Computed properties of Ir2O2F3 (C2/c)

The starting structure is a guess, made by putting other elements into another crystal's structure, and relaxing or resizing it with learned potentials.

How was it computed?
We optimised the atoms and lattice with plane-wave r2SCAN in our DFT code, keeping the symmetry. We then ran the hybrid HSE06 (our DFT code) on the result. For comparison we relaxed it with PBEsol (our DFT code) and the machine-learned potential SevenNet-0.

Computing times, on virtual CPUs of a shared AMD EPYC server
Method | k-points | One run
r2SCAN (our DFT code) | 7×7×6 | 98 s on 1 CPU
r2SCAN (VASP) | 7×7×6 | not given
PBEsol (our DFT code) | 7×7×6 | 82 s on 1 CPU
r2SCAN (our DFT code, second run) | 7×7×6 | 60 s on 1 CPU
HSE06 (our DFT code) | 7×7×6 | 72 s on 8 CPUs
SevenNet-0 | n/a | under 1 s on 1 CPU
One run is the wall time to compute the 14-atom cell from scratch, at fixed geometry with those k-points, plus any analysis of its bands, orbitals and charges, which differs between methods.

HSE06 tends to make a metal's bands too wide and its moments too large, so a GGA is often nearer to measurement. The density of states is a broadened average over interpolated bands, and can be 20% or more from the value at the Fermi level itself.

Where are the atoms?
{"space_group": "C2/c (No. 15)", "abc_angstrom": [12.513, 4.668, 5.499], "angles": [90, 99.37, 90], "sites": [["O", "8f", 0.2032, 0.0894, 0.6292], ["F", "4e", 0, 0.0635, 0.25], ["F", "8f", 0.4035, 0.0845, 0.0423], ["Ir", "8f", 0.1514, 0.2394, 0.2943]]}

What does the calculation predict?
Property | r2SCAN | HSE06 | PBEsol | SevenNet-0
Formation energy (eV/atom) | −1.290 | n/a | −1.105 | −1.108
Volume per atom (Å³) | 11.32 | n/a | 11.23 | 12.23
Bulk modulus (GPa) | n/a | n/a | 143 | 102
Density of states within 0.4 eV of E_F (states/eV per atom) | 0.41 | 0.29 | 0.41 | n/a
Shear modulus (GPa) | n/a | n/a | 54 | 30
Debye temperature from elasticity (K) | n/a | n/a | 347 | 261
Highest phonon at Γ (cm⁻¹) | n/a | n/a | 776 | 678

It has no band gap in r2SCAN, and the states at the Fermi level are mainly Ir d and O p. It has none in HSE06 either.

What is known of its stability?
At 0 K, PBEsol finds no imaginary vibration at the zone centre.